Crystal record: BaSr3Zr2S4Te4 (Amm2)

This crystal was derived from Ba2ZrS2Te2 (I4/mmm; itself a constructed crystal) by replacing 75% of the Ba by Sr in an ordered pattern.

Method
Structure relaxed by HSE06 in the program VASP. Also run on that structure: the hybrid SCAN0 (VASP). Relaxed separately: r2SCAN (VASP) and the machine-learned potential PET-OMat-S+D3(BJ).

Computing times, on virtual CPUs of a shared AMD EPYC server
Method | k-points | One run
HSE06 (VASP) | 2×2×2 | 8.7 min on 16 CPUs
r2SCAN (VASP) | 4×4×4 | 3.3 min on 12 CPUs
SCAN0 (VASP) | 2×2×2 | 4.4 min on 16 CPUs
PET-OMat-S+D3(BJ) | n/a | under 1 s on 1 CPU
One run is the wall time to compute the 14-atom cell from scratch, at fixed geometry with those k-points, plus any analysis of its bands, orbitals and charges, which differs between methods. Semilocal runs correct the energies, forces and stresses of HSE06 (VASP) for a coarse k-mesh, and a single run's time leaves them out.

A machine-learned potential finds that this structure, once disturbed, distorts and gains at least 18 meV per atom. Spin-orbit coupling is left out of the properties listed below, though the crystal holds Te. The formation energy's elemental references include the S8 molecule. SCAN0 is a global hybrid on the meta-GGA SCAN. SCAN0 typically makes a semiconductor's gap 0.7 eV too wide. The HSE06 k-mesh is coarse, which can put its gap about 0.05 eV off.

Structure
Orthorhombic, Amm2 (No. 38), with a = 7.022 Å, b = 7.023 Å, c = 17.122 Å
S 8f (0.248, 0.249, 0.4993)
Zr 2a (0, 0, 0.9988), 2b (1/2, 0, 0.5008)
Te 2a (0, 0, 0.8288), 2b (1/2, 0, 0.3320), 2b (1/2, 0, 0.6715), 2a (0, 0, 0.1705)
Sr 2a (0, 0, 0.6297), 2b (1/2, 0, 0.8696), 2a (0, 0, 0.3694)
Ba 2b (1/2, 0, 0.1315)

Zr has 4 S at 2.48 and 2 Te at 2.89 to 2.94 Å.

Stability
At 0 K, PET-OMat-S+D3(BJ) finds it unstable, with imaginary vibration at the zone centre (down to 69i cm⁻¹).

Properties
Method | Band gap (eV) | Formation energy (eV/atom) | Volume per atom (Å³)
HSE06 | 0.60 | −1.835 | 30.16
r2SCAN | 0.28 | −1.931 | 30.46
PET-OMat-S+D3(BJ) | n/a | −1.723 | 29.36
SCAN0 | 1.47 | n/a | n/a

In HSE06 the gap is direct in this ordered cell; the valence edge is mainly Te p; the conduction edge is mainly Zr d.